Relaxed structures from a DFT study of an adlayer of NH on Co(0001)

They can include metastable forms and reference structures, such as a clean host or a free molecule. Learned potentials proposed many of the starting structures, and made any amorphous part.

A slab (Co64H12N12, net moment 85.5 μB), relaxed in rev-vdW-DF2 with the first 32 atoms held:
88
Lattice="9.913 0 0 -4.9565 8.5849 0 0 0 22.5" pbc="T T F"
Co 0 1.431 6
Co 2.478 1.431 6
Co 4.957 1.431 6
Co 7.435 1.431 6
Co -1.239 3.577 6
Co 1.239 3.577 6
Co 3.717 3.577 6
Co 6.196 3.577 6
Co -2.478 5.723 6
Co 0 5.723 6
Co 2.478 5.723 6
Co 4.957 5.723 6
Co -3.717 7.87 6
Co -1.239 7.87 6
Co 1.239 7.87 6
Co 3.717 7.87 6
Co 1.239 0.715 8.001
Co 3.717 0.715 8.001
Co 6.196 0.715 8.001
Co 8.674 0.715 8.001
Co 0 2.862 8.001
Co 2.478 2.862 8.001
Co 4.957 2.862 8.001
Co 7.435 2.862 8.001
Co -1.239 5.008 8.001
Co 1.239 5.008 8.001
Co 3.717 5.008 8.001
Co 6.196 5.008 8.001
Co -2.478 7.154 8.001
Co 0 7.154 8.001
Co 2.478 7.154 8.001
Co 4.957 7.154 8.001
Co 4.976 1.442 9.947
Co 1.259 7.88 9.947
Co 2.46 1.44 9.992
Co 1.216 3.564 10.002
Co 3.717 3.607 9.958
Co 6.211 3.576 10.026
Co -2.474 5.725 10.013
Co -0.001 5.703 9.992
Co 2.503 5.707 9.958
Co 4.941 5.714 9.973
Co -3.714 7.873 10.013
Co -1.248 7.864 9.975
Co 3.724 7.883 10.026
Co -0.014 1.428 10.081
Co 7.453 1.442 10.073
Co -1.248 3.567 10.084
Co 3.758 0.706 11.869
Co 0.012 7.194 11.87
Co 4.915 2.821 11.968
Co 2.469 2.855 11.98
Co 1.229 5.004 11.982
Co 6.222 5.04 12.006
Co 2.422 7.139 11.967
Co 4.998 7.16 12.006
Co 6.121 0.672 12.058
Co -2.372 7.215 12.117
Co 3.727 5.013 12.19
Co 1.279 0.698 12.274
Co -0.027 2.847 12.313
Co -1.234 5.051 12.276
Co 8.622 0.647 12.357
Co 7.349 2.851 12.358
N 3.707 3.451 13.133
N 2.365 5.778 13.133
N 2.702 0.086 13.205
N 5.933 2.054 13.212
N 1.379 2.213 13.239
N 0.127 4.381 13.241
N 5.07 5.789 13.153
N -1.053 6.59 13.206
N 2.268 8.403 13.211
N 7.304 4.41 13.275
N 4.993 8.414 13.274
N 8.629 2.12 13.387
H 2.795 0.083 14.231
H 5.791 2.013 14.233
H 3.717 3.36 14.162
H 2.292 5.833 14.162
H 5.131 5.824 14.183
H -1.009 6.673 14.232
H 2.162 8.301 14.232
H 1.509 2.264 14.262
H 0.236 4.465 14.265
H 7.207 4.526 14.297
H 5.046 8.273 14.296
H 8.663 2.139 14.42

A slab (Co64H12N12, net moment 85.5 μB), relaxed in rev-vdW-DF2 with the first 32 atoms held:
88
Lattice="9.913 0 0 -4.9565 8.5849 0 0 0 22.5" pbc="T T F"
Co 0 1.431 6
Co 2.478 1.431 6
Co 4.957 1.431 6
Co 7.435 1.431 6
Co -1.239 3.577 6
Co 1.239 3.577 6
Co 3.717 3.577 6
Co 6.196 3.577 6
Co -2.478 5.723 6
Co 0 5.723 6
Co 2.478 5.723 6
Co 4.957 5.723 6
Co -3.717 7.87 6
Co -1.239 7.87 6
Co 1.239 7.87 6
Co 3.717 7.87 6
Co 1.239 0.715 8.001
Co 3.717 0.715 8.001
Co 6.196 0.715 8.001
Co 8.674 0.715 8.001
Co 0 2.862 8.001
Co 2.478 2.862 8.001
Co 4.957 2.862 8.001
Co 7.435 2.862 8.001
Co -1.239 5.008 8.001
Co 1.239 5.008 8.001
Co 3.717 5.008 8.001
Co 6.196 5.008 8.001
Co -2.478 7.154 8.001
Co 0 7.154 8.001
Co 2.478 7.154 8.001
Co 4.957 7.154 8.001
Co -2.488 5.718 9.947
Co 0.001 1.432 9.981
Co 4.952 1.433 10.025
Co 7.444 1.44 9.96
Co -1.247 3.573 9.985
Co 3.7 3.566 10.021
Co 6.197 3.592 9.989
Co 0.009 5.729 10.007
Co 2.477 5.717 10.025
Co 4.973 5.715 9.988
Co -3.723 7.865 9.985
Co -1.231 7.874 10.007
Co 1.251 7.876 10.023
Co 3.732 7.87 9.961
Co 2.483 1.435 10.056
Co 1.244 3.58 10.056
Co 1.227 0.695 12.046
Co 8.699 0.731 11.993
Co -0.025 2.864 12.046
Co 4.937 2.857 12.036
Co 7.444 2.866 12.008
Co -1.219 5.017 11.958
Co 3.703 4.995 12.035
Co -2.462 7.171 11.958
Co 4.962 7.165 12.01
Co 6.223 0.733 12.053
Co 0.075 7.198 12.096
Co 2.504 7.171 12.052
Co 6.231 5.032 12.159
Co 3.711 0.69 12.301
Co 2.439 2.839 12.35
Co 1.212 5.015 12.303
N 7.509 1.462 13.129
N 6.192 3.524 13.141
N -2.325 5.814 13.115
N 4.905 5.75 13.141
N 3.777 7.922 13.131
N 5.075 0.018 13.242
N 1.032 2.028 13.231
N -0.197 4.251 13.196
N 1.313 6.533 13.242
N -2.613 8.438 13.196
N 3.834 2.197 13.285
N 2.579 4.369 13.284
H -2.274 5.844 14.146
H 7.496 1.443 14.16
H 6.189 3.471 14.172
H -0.306 4.234 14.222
H 4.855 5.774 14.172
H 3.753 7.924 14.161
H -2.681 8.351 14.222
H 0.943 1.976 14.257
H 3.959 2.239 14.31
H 2.683 4.454 14.309
H 1.333 6.614 14.271
H 0.199 8.578 14.27

A slab (Co64H12N12, net moment 84.9 μB), relaxed in rev-vdW-DF2 with the first 32 atoms held:
88
Lattice="9.913 0 0 -4.9565 8.5849 0 0 0 22.5" pbc="T T F"
Co 0 1.431 6
Co 2.478 1.431 6
Co 4.957 1.431 6
Co 7.435 1.431 6
Co -1.239 3.577 6
Co 1.239 3.577 6
Co 3.717 3.577 6
Co 6.196 3.577 6
Co -2.478 5.723 6
Co 0 5.723 6
Co 2.478 5.723 6
Co 4.957 5.723 6
Co -3.717 7.87 6
Co -1.239 7.87 6
Co 1.239 7.87 6
Co 3.717 7.87 6
Co 1.239 0.715 8.001
Co 3.717 0.715 8.001
Co 6.196 0.715 8.001
Co 8.674 0.715 8.001
Co 0 2.862 8.001
Co 2.478 2.862 8.001
Co 4.957 2.862 8.001
Co 7.435 2.862 8.001
Co -1.239 5.008 8.001
Co 1.239 5.008 8.001
Co 3.717 5.008 8.001
Co 6.196 5.008 8.001
Co -2.478 7.154 8.001
Co 0 7.154 8.001
Co 2.478 7.154 8.001
Co 4.957 7.154 8.001
Co 0 1.438 9.963
Co 2.479 1.438 9.963
Co 4.957 1.437 9.963
Co 7.435 1.437 9.963
Co -1.237 3.57 9.957
Co 1.241 3.57 9.957
Co 3.719 3.57 9.957
Co 6.198 3.57 9.957
Co -2.478 5.728 10.038
Co 0.001 5.728 10.038
Co 2.479 5.728 10.038
Co 4.958 5.728 10.038
Co -3.717 7.854 10.047
Co -1.239 7.854 10.047
Co 1.239 7.854 10.047
Co 3.717 7.854 10.047
Co 1.239 0.724 12.002
Co 3.717 0.724 12.002
Co 6.195 0.724 12.002
Co 8.673 0.724 12.002
Co -0.003 2.833 11.983
Co 2.475 2.833 11.983
Co 4.954 2.833 11.983
Co 7.432 2.833 11.983
Co -1.24 4.985 12.049
Co 1.238 4.984 12.05
Co 3.716 4.986 12.049
Co 6.194 4.984 12.05
Co -2.478 7.155 12.34
Co 0 7.156 12.34
Co 2.478 7.156 12.34
Co 4.957 7.156 12.34
N -1.242 3.496 13.109
N 1.236 3.495 13.11
N 3.715 3.497 13.109
N 6.192 3.495 13.11
N 0 0.209 13.19
N 2.478 0.209 13.19
N 4.956 0.209 13.19
N 7.434 0.21 13.19
N -1.239 6.273 13.299
N 1.239 6.273 13.299
N 3.717 6.273 13.299
N 6.196 6.272 13.3
H -1.244 3.521 14.14
H 1.234 3.519 14.141
H 3.712 3.522 14.14
H 6.19 3.519 14.141
H 0 0.334 14.213
H 2.478 0.333 14.213
H 4.957 0.334 14.213
H 7.435 0.334 14.213
H -1.237 6.154 14.326
H 1.241 6.155 14.326
H 3.719 6.154 14.326
H 6.197 6.155 14.327

A slab (Co64H13N13, net moment 84.3 μB), relaxed in rev-vdW-DF2 with the first 32 atoms held:
90
Lattice="9.913 0 0 -4.9565 8.5849 0 0 0 22.5" pbc="T T F"
Co 0 1.431 6
Co 2.478 1.431 6
Co 4.957 1.431 6
Co 7.435 1.431 6
Co -1.239 3.577 6
Co 1.239 3.577 6
Co 3.717 3.577 6
Co 6.196 3.577 6
Co -2.478 5.723 6
Co 0 5.723 6
Co 2.478 5.723 6
Co 4.957 5.723 6
Co -3.717 7.87 6
Co -1.239 7.87 6
Co 1.239 7.87 6
Co 3.717 7.87 6
Co 1.239 0.715 8.001
Co 3.717 0.715 8.001
Co 6.196 0.715 8.001
Co 8.674 0.715 8.001
Co 0 2.862 8.001
Co 2.478 2.862 8.001
Co 4.957 2.862 8.001
Co 7.435 2.862 8.001
Co -1.239 5.008 8.001
Co 1.239 5.008 8.001
Co 3.717 5.008 8.001
Co 6.196 5.008 8.001
Co -2.478 7.154 8.001
Co 0 7.154 8.001
Co 2.478 7.154 8.001
Co 4.957 7.154 8.001
Co -0.011 1.438 10.039
Co 2.472 1.435 9.99
Co 4.961 1.434 9.989
Co 7.441 1.438 10.04
Co -1.242 3.569 10.04
Co 1.226 3.571 10.001
Co 3.716 3.604 9.957
Co 6.207 3.571 10.004
Co -2.479 5.719 9.989
Co -0.001 5.718 9.99
Co 2.502 5.71 9.958
Co 4.933 5.711 9.957
Co -3.724 7.873 9.99
Co -1.239 7.87 10.035
Co 1.244 7.873 9.989
Co 3.717 7.885 10.001
Co 2.497 2.855 11.975
Co 4.929 2.853 11.977
Co 1.238 5.034 11.975
Co 6.191 5.037 11.977
Co 2.456 7.143 11.974
Co 4.973 7.143 11.975
Co 3.714 0.701 12.074
Co -2.467 7.165 12.074
Co -0.018 7.166 12.073
Co 1.242 0.715 12.203
Co 6.187 0.715 12.202
Co -1.242 5.017 12.202
Co 3.715 5.01 12.211
Co 8.671 0.69 12.255
Co 0.022 2.878 12.255
Co 7.405 2.88 12.256
N 3.713 3.446 13.149
N 2.358 5.793 13.148
N 5.069 5.794 13.149
N 1.387 2.208 13.204
N 6.041 2.208 13.205
N 0.124 4.396 13.205
N 7.305 4.397 13.205
N -1.243 6.471 13.207
N 2.451 8.427 13.204
N 4.977 8.428 13.204
N -2.455 8.573 13.206
N -0.029 8.574 13.207
N 8.67 2.15 13.3
H 1.494 2.23 14.232
H 5.934 2.227 14.233
H 3.712 3.348 14.178
H 0.195 4.481 14.232
H 7.235 4.48 14.233
H 2.274 5.842 14.176
H 5.153 5.844 14.178
H -1.243 6.505 14.238
H 2.413 8.323 14.232
H 5.012 8.324 14.232
H -2.422 8.553 14.236
H -0.058 8.557 14.238
H 8.67 2.15 14.334

A slab (Co64H13N13, net moment 85.4 μB), relaxed in rev-vdW-DF2 with the first 32 atoms held:
90
Lattice="9.913 0 0 -4.9565 8.5849 0 0 0 22.5" pbc="T T F"
Co 0 1.431 6
Co 2.478 1.431 6
Co 4.957 1.431 6
Co 7.435 1.431 6
Co -1.239 3.577 6
Co 1.239 3.577 6
Co 3.717 3.577 6
Co 6.196 3.577 6
Co -2.478 5.723 6
Co 0 5.723 6
Co 2.478 5.723 6
Co 4.957 5.723 6
Co -3.717 7.87 6
Co -1.239 7.87 6
Co 1.239 7.87 6
Co 3.717 7.87 6
Co 1.239 0.715 8.001
Co 3.717 0.715 8.001
Co 6.196 0.715 8.001
Co 8.674 0.715 8.001
Co 0 2.862 8.001
Co 2.478 2.862 8.001
Co 4.957 2.862 8.001
Co 7.435 2.862 8.001
Co -1.239 5.008 8.001
Co 1.239 5.008 8.001
Co 3.717 5.008 8.001
Co 6.196 5.008 8.001
Co -2.478 7.154 8.001
Co 0 7.154 8.001
Co 2.478 7.154 8.001
Co 4.957 7.154 8.001
Co 0.01 1.411 10.006
Co 2.468 1.411 10.005
Co 4.945 1.424 9.999
Co 7.448 1.423 9.996
Co -1.244 3.574 9.985
Co 1.238 3.588 10.006
Co 3.721 3.575 9.986
Co 6.196 3.591 9.999
Co -2.493 5.742 10.005
Co 0.008 5.718 10.007
Co 2.468 5.719 10.006
Co 4.969 5.742 10.005
Co -1.263 7.872 10.005
Co 1.24 7.875 9.985
Co 3.739 7.871 10.006
Co -3.718 7.87 10.066
Co 6.192 0.705 12.034
Co -0.02 2.909 12
Co 2.492 2.909 11.998
Co 4.943 2.869 12.033
Co 7.441 2.87 12.034
Co -1.214 4.97 12.001
Co 3.683 4.972 11.998
Co 2.427 7.147 12
Co 0.045 7.151 12.001
Co 3.715 0.718 12.158
Co 8.668 0.718 12.159
Co 1.235 0.751 12.209
Co 6.192 5.008 12.158
Co -2.452 7.139 12.21
Co 4.923 7.139 12.209
Co 1.236 5.01 12.336
N 7.402 1.449 13.149
N 4.981 1.449 13.15
N -0.028 1.576 13.178
N 2.5 1.576 13.178
N 6.192 3.546 13.15
N -0.138 4.216 13.222
N 2.61 4.216 13.221
N -2.371 5.631 13.179
N 4.841 5.631 13.178
N 1.236 6.596 13.222
N -1.106 7.822 13.179
N 3.577 7.821 13.179
N -3.721 7.871 13.256
H 5.004 1.463 14.182
H 7.375 1.466 14.18
H -0.058 1.641 14.21
H 2.532 1.641 14.209
H 6.191 3.518 14.182
H -0.275 4.136 14.242
H 2.747 4.136 14.242
H -2.333 5.572 14.211
H 4.802 5.571 14.209
H 1.237 6.754 14.242
H -1.035 7.818 14.211
H 3.506 7.814 14.21
H -3.72 7.87 14.291

A slab (Co64H13N13, net moment 85.5 μB), relaxed in rev-vdW-DF2 with the first 32 atoms held:
90
Lattice="9.913 0 0 -4.9565 8.5849 0 0 0 22.5" pbc="T T F"
Co 0 1.431 6
Co 2.478 1.431 6
Co 4.957 1.431 6
Co 7.435 1.431 6
Co -1.239 3.577 6
Co 1.239 3.577 6
Co 3.717 3.577 6
Co 6.196 3.577 6
Co -2.478 5.723 6
Co 0 5.723 6
Co 2.478 5.723 6
Co 4.957 5.723 6
Co -3.717 7.87 6
Co -1.239 7.87 6
Co 1.239 7.87 6
Co 3.717 7.87 6
Co 1.239 0.715 8.001
Co 3.717 0.715 8.001
Co 6.196 0.715 8.001
Co 8.674 0.715 8.001
Co 0 2.862 8.001
Co 2.478 2.862 8.001
Co 4.957 2.862 8.001
Co 7.435 2.862 8.001
Co -1.239 5.008 8.001
Co 1.239 5.008 8.001
Co 3.717 5.008 8.001
Co 6.196 5.008 8.001
Co -2.478 7.154 8.001
Co 0 7.154 8.001
Co 2.478 7.154 8.001
Co 4.957 7.154 8.001
Co 6.229 3.557 9.948
Co -0.021 1.442 10.027
Co 2.484 1.414 10.008
Co 4.947 1.409 10.004
Co 7.449 1.44 10.029
Co -1.24 3.558 10.03
Co 1.203 3.562 9.953
Co 3.72 3.605 9.973
Co -2.467 5.739 10.003
Co -0.007 5.737 10.012
Co 2.503 5.714 9.998
Co 4.937 5.715 9.968
Co -3.707 7.867 10.016
Co 1.226 7.864 10.02
Co 3.711 7.902 9.964
Co -1.245 7.871 10.081
Co 2.518 2.908 11.937
Co 4.908 2.895 11.935
Co 6.132 5.027 11.933
Co 1.249 0.706 12.025
Co 6.169 0.704 12.029
Co -1.247 5.036 12.025
Co 1.298 5.027 11.966
Co 2.488 7.096 12
Co 4.925 7.089 11.967
Co 8.667 0.68 12.213
Co 0.033 2.891 12.219
Co 7.389 2.889 12.219
Co 3.704 0.757 12.317
Co 3.709 5.004 12.257
Co -2.528 7.139 12.314
Co 0.015 7.142 12.299
N 1.399 3.661 13.119
N 6.022 3.673 13.098
N 3.722 7.713 13.14
N 0.093 1.38 13.212
N 7.326 1.378 13.213
N 3.713 2.355 13.156
N -1.246 3.7 13.215
N 1.372 6.343 13.185
N 6.016 6.325 13.168
N 2.343 0.073 13.29
N 5.065 0.072 13.285
N -1.252 6.305 13.283
N 3.77 4.901 14.036
H 3.715 2.704 14.131
H 1.6 3.747 14.129
H 5.787 3.808 14.097
H 0.158 1.341 14.242
H 7.262 1.342 14.243
H -1.248 3.776 14.244
H 1.483 6.234 14.205
H 5.785 6.152 14.161
H 3.756 7.617 14.167
H 2.232 0.139 14.313
H 5.173 0.131 14.309
H -1.248 6.181 14.307
H 3.337 5.704 14.537

A slab (Co64H14N14, net moment 82.1 μB), relaxed in rev-vdW-DF2 with the first 32 atoms held:
92
Lattice="9.913 0 0 -4.9565 8.5849 0 0 0 22.5" pbc="T T F"
Co 0 1.431 6
Co 2.478 1.431 6
Co 4.957 1.431 6
Co 7.435 1.431 6
Co -1.239 3.577 6
Co 1.239 3.577 6
Co 3.717 3.577 6
Co 6.196 3.577 6
Co -2.478 5.723 6
Co 0 5.723 6
Co 2.478 5.723 6
Co 4.957 5.723 6
Co -3.717 7.87 6
Co -1.239 7.87 6
Co 1.239 7.87 6
Co 3.717 7.87 6
Co 1.239 0.715 8.001
Co 3.717 0.715 8.001
Co 6.196 0.715 8.001
Co 8.674 0.715 8.001
Co 0 2.862 8.001
Co 2.478 2.862 8.001
Co 4.957 2.862 8.001
Co 7.435 2.862 8.001
Co -1.239 5.008 8.001
Co 1.239 5.008 8.001
Co 3.717 5.008 8.001
Co 6.196 5.008 8.001
Co -2.478 7.154 8.001
Co 0 7.154 8.001
Co 2.478 7.154 8.001
Co 4.957 7.154 8.001
Co 4.956 5.724 9.896
Co -0.001 1.441 10.004
Co 2.476 1.432 10.019
Co 4.956 1.419 10.034
Co 7.436 1.433 10.019
Co -1.234 3.574 10.004
Co 1.23 3.573 10.004
Co 3.711 3.578 9.978
Co 6.2 3.579 9.98
Co -2.477 5.718 9.979
Co -0.001 5.721 10.019
Co 2.476 5.718 9.979
Co -3.722 7.875 9.978
Co -1.229 7.876 10.034
Co 1.229 7.875 10.034
Co 3.721 7.874 9.979
Co 4.954 2.862 12.02
Co 3.756 5.031 11.952
Co 6.153 5.033 11.953
Co 4.956 7.109 11.952
Co -2.479 7.156 12.02
Co 2.477 7.155 12.02
Co 1.229 0.68 12.169
Co 8.681 0.679 12.168
Co -0.002 2.863 12.185
Co 2.504 2.888 12.169
Co 7.405 2.889 12.168
Co -1.278 5.02 12.168
Co 1.274 5.019 12.168
Co 3.711 0.719 12.263
Co 6.199 0.719 12.259
Co -0.001 7.149 12.259
N 4.954 5.725 13.102
N 1.256 2.136 13.204
N 8.652 2.136 13.203
N 3.772 2.239 13.211
N 6.137 2.238 13.209
N -0.002 4.316 13.203
N 2.634 4.384 13.156
N 7.275 4.385 13.156
N -1.348 6.444 13.209
N 1.345 6.442 13.209
N 4.955 8.405 13.156
N -2.531 8.491 13.211
N 2.528 8.491 13.209
N 4.956 0 13.308
H 4.952 5.725 14.133
H 1.264 2.132 14.239
H 8.645 2.131 14.238
H 3.8 2.302 14.242
H 6.109 2.3 14.24
H -0.001 4.325 14.238
H 2.7 4.423 14.187
H 7.208 4.423 14.187
H -1.415 6.437 14.24
H 1.412 6.436 14.24
H 4.954 8.328 14.188
H -2.571 8.435 14.242
H 2.567 8.437 14.24
H 0.002 8.584 14.343

A slab (Co64H14N14, net moment 83.8 μB), relaxed in rev-vdW-DF2 with the first 32 atoms held:
92
Lattice="9.913 0 0 -4.9565 8.5849 0 0 0 22.5" pbc="T T F"
Co 0 1.431 6
Co 2.478 1.431 6
Co 4.957 1.431 6
Co 7.435 1.431 6
Co -1.239 3.577 6
Co 1.239 3.577 6
Co 3.717 3.577 6
Co 6.196 3.577 6
Co -2.478 5.723 6
Co 0 5.723 6
Co 2.478 5.723 6
Co 4.957 5.723 6
Co -3.717 7.87 6
Co -1.239 7.87 6
Co 1.239 7.87 6
Co 3.717 7.87 6
Co 1.239 0.715 8.001
Co 3.717 0.715 8.001
Co 6.196 0.715 8.001
Co 8.674 0.715 8.001
Co 0 2.862 8.001
Co 2.478 2.862 8.001
Co 4.957 2.862 8.001
Co 7.435 2.862 8.001
Co -1.239 5.008 8.001
Co 1.239 5.008 8.001
Co 3.717 5.008 8.001
Co 6.196 5.008 8.001
Co -2.478 7.154 8.001
Co 0 7.154 8.001
Co 2.478 7.154 8.001
Co 4.957 7.154 8.001
Co -0.001 1.433 10.029
Co 2.458 1.442 9.987
Co 4.956 1.445 9.98
Co 7.453 1.442 9.987
Co -1.237 3.575 10.029
Co 1.236 3.575 10.029
Co 3.703 3.587 10.004
Co 6.21 3.587 10.004
Co -2.48 5.705 10.003
Co 0 5.701 9.987
Co 2.48 5.705 10.004
Co 4.957 5.724 10.05
Co -3.734 7.877 10.003
Co -1.252 7.862 9.98
Co 1.251 7.862 9.98
Co 3.734 7.877 10.004
Co 3.774 0.68 11.992
Co 6.135 0.68 11.992
Co 4.954 2.834 12.009
Co -2.458 7.166 12.01
Co -0.002 7.221 11.992
Co 2.453 7.166 12.009
Co 1.271 0.711 12.156
Co 8.638 0.711 12.157
Co 2.497 2.832 12.156
Co 7.413 2.832 12.157
Co -0.002 2.86 12.184
Co -1.227 5.038 12.157
Co 1.223 5.038 12.157
Co 3.708 5.002 12.213
Co 6.201 5.002 12.214
Co 4.955 7.161 12.214
N 2.619 1.347 13.156
N 7.29 1.347 13.157
N -0.002 1.404 13.202
N 3.774 3.492 13.179
N 6.135 3.492 13.179
N -1.263 3.589 13.202
N 1.26 3.589 13.202
N -2.437 5.814 13.18
N 2.433 5.814 13.179
N -0.002 5.887 13.157
N -3.618 7.86 13.18
N 3.614 7.86 13.18
N -0.002 8.584 13.17
N 4.954 5.722 13.255
H 2.66 1.324 14.19
H 7.25 1.324 14.19
H -0.002 1.393 14.237
H 6.112 3.449 14.213
H 3.797 3.45 14.213
H -1.273 3.594 14.237
H 1.269 3.594 14.237
H -2.412 5.856 14.213
H -0.002 5.934 14.19
H 2.408 5.856 14.212
H -3.569 7.861 14.213
H 3.566 7.861 14.213
H -0.002 8.584 14.2
H 4.953 5.721 14.291

A slab (Co64H14N14, net moment 82.2 μB), relaxed in rev-vdW-DF2 with the first 32 atoms held:
92
Lattice="9.913 0 0 -4.9565 8.5849 0 0 0 22.5" pbc="T T F"
Co 0 1.431 6
Co 2.478 1.431 6
Co 4.957 1.431 6
Co 7.435 1.431 6
Co -1.239 3.577 6
Co 1.239 3.577 6
Co 3.717 3.577 6
Co 6.196 3.577 6
Co -2.478 5.723 6
Co 0 5.723 6
Co 2.478 5.723 6
Co 4.957 5.723 6
Co -3.717 7.87 6
Co -1.239 7.87 6
Co 1.239 7.87 6
Co 3.717 7.87 6
Co 1.239 0.715 8.001
Co 3.717 0.715 8.001
Co 6.196 0.715 8.001
Co 8.674 0.715 8.001
Co 0 2.862 8.001
Co 2.478 2.862 8.001
Co 4.957 2.862 8.001
Co 7.435 2.862 8.001
Co -1.239 5.008 8.001
Co 1.239 5.008 8.001
Co 3.717 5.008 8.001
Co 6.196 5.008 8.001
Co -2.478 7.154 8.001
Co 0 7.154 8.001
Co 2.478 7.154 8.001
Co 4.957 7.154 8.001
Co 3.708 3.569 9.948
Co 4.945 5.73 9.908
Co -3.715 7.882 9.948
Co -0.008 1.44 9.992
Co 2.481 1.429 9.982
Co 4.963 1.414 10.026
Co 7.436 1.429 10.033
Co -1.24 3.577 10.004
Co 1.227 3.579 9.992
Co 6.195 3.57 9.968
Co -2.473 5.728 9.968
Co 0.003 5.723 10.033
Co 2.469 5.728 10.031
Co -1.221 7.872 10.026
Co 3.709 7.875 10.031
Co 1.25 7.863 10.067
Co 6.138 5.041 11.835
Co 4.95 2.886 12.01
Co 3.79 4.977 11.975
Co -2.503 7.147 12.01
Co 5.019 7.106 11.975
Co 1.239 0.705 12.101
Co 2.487 2.867 12.101
Co 3.731 0.707 12.205
Co 8.658 0.703 12.208
Co -0.039 2.884 12.162
Co 7.371 2.923 12.175
Co -1.325 5.032 12.175
Co 1.242 5.027 12.208
Co 6.212 0.711 12.271
Co 0.012 7.142 12.271
Co 2.572 7.1 12.311
N 1.239 2.146 13.146
N 2.599 4.306 13.127
N 5.005 8.473 13.127
N 3.751 2.222 13.158
N 6.114 2.247 13.209
N 8.631 2.18 13.21
N -0.051 4.313 13.21
N 7.172 4.444 13.162
N 4.007 6.271 13.18
N -1.368 6.459 13.209
N -2.527 8.517 13.158
N 4.943 0.007 13.295
N 1.271 6.412 13.314
N 2.517 8.57 13.314
H 1.27 2.128 14.181
H -1.268 2.204 14.245
H 3.755 2.276 14.191
H 6.076 2.316 14.239
H -0.065 4.289 14.245
H 2.68 4.309 14.157
H 7.136 4.465 14.194
H 4.117 6.208 14.203
H -1.446 6.458 14.239
H 5.043 8.401 14.157
H -2.572 8.487 14.191
H 4.914 0.024 14.329
H 7.505 0.039 14.347
H 1.24 6.358 14.347

A slab (Co64H16N16, net moment 78.3 μB), relaxed in rev-vdW-DF2 with the first 32 atoms held:
96
Lattice="9.913 0 0 -4.9565 8.5849 0 0 0 22.5" pbc="T T F"
Co 0 1.431 6
Co 2.478 1.431 6
Co 4.957 1.431 6
Co 7.435 1.431 6
Co -1.239 3.577 6
Co 1.239 3.577 6
Co 3.717 3.577 6
Co 6.196 3.577 6
Co -2.478 5.723 6
Co 0 5.723 6
Co 2.478 5.723 6
Co 4.957 5.723 6
Co -3.717 7.87 6
Co -1.239 7.87 6
Co 1.239 7.87 6
Co 3.717 7.87 6
Co 1.239 0.715 8.001
Co 3.717 0.715 8.001
Co 6.196 0.715 8.001
Co 8.674 0.715 8.001
Co 0 2.862 8.001
Co 2.478 2.862 8.001
Co 4.957 2.862 8.001
Co 7.435 2.862 8.001
Co -1.239 5.008 8.001
Co 1.239 5.008 8.001
Co 3.717 5.008 8.001
Co 6.196 5.008 8.001
Co -2.478 7.154 8.001
Co 0 7.154 8.001
Co 2.478 7.154 8.001
Co 4.957 7.154 8.001
Co -0.002 1.432 9.989
Co 2.476 1.432 9.989
Co 4.954 1.432 9.989
Co 7.432 1.432 9.989
Co -1.241 3.578 9.989
Co 1.237 3.578 9.989
Co 3.715 3.578 9.989
Co 6.193 3.578 9.989
Co -2.481 5.724 9.989
Co -0.002 5.724 9.989
Co 2.476 5.724 9.989
Co 4.954 5.725 9.989
Co -3.72 7.871 9.989
Co -1.241 7.871 9.989
Co 1.237 7.871 9.989
Co 3.715 7.871 9.989
Co 1.236 0.717 12.143
Co 3.714 0.717 12.143
Co 6.192 0.717 12.143
Co 8.67 0.717 12.143
Co -0.003 2.864 12.143
Co 2.475 2.863 12.143
Co 4.953 2.863 12.143
Co 7.431 2.863 12.143
Co -1.242 5.01 12.143
Co 1.236 5.01 12.143
Co 3.714 5.01 12.143
Co 6.192 5.01 12.143
Co -2.482 7.156 12.142
Co -0.003 7.156 12.143
Co 2.475 7.156 12.143
Co 4.953 7.156 12.143
N 2.475 0.001 13.182
N 4.953 0.002 13.183
N 7.431 0.002 13.183
N 9.91 0.002 13.183
N 1.236 2.148 13.183
N 3.714 2.148 13.183
N 6.192 2.148 13.183
N 8.671 2.148 13.183
N -0.004 4.294 13.183
N 2.475 4.294 13.183
N 4.953 4.294 13.183
N 7.431 4.294 13.182
N -1.243 6.441 13.182
N 1.236 6.441 13.182
N 3.714 6.441 13.182
N 6.192 6.441 13.182
H 2.475 0.001 14.218
H 4.952 0.001 14.218
H 7.432 0.001 14.218
H 9.909 0.002 14.218
H 1.235 2.148 14.218
H 3.714 2.148 14.218
H 6.192 2.148 14.219
H 8.67 2.148 14.218
H -0.004 4.295 14.218
H 2.475 4.295 14.218
H 4.953 4.295 14.218
H 7.431 4.295 14.217
H -1.243 6.441 14.217
H 1.236 6.441 14.218
H 3.713 6.44 14.218
H 6.193 6.44 14.218
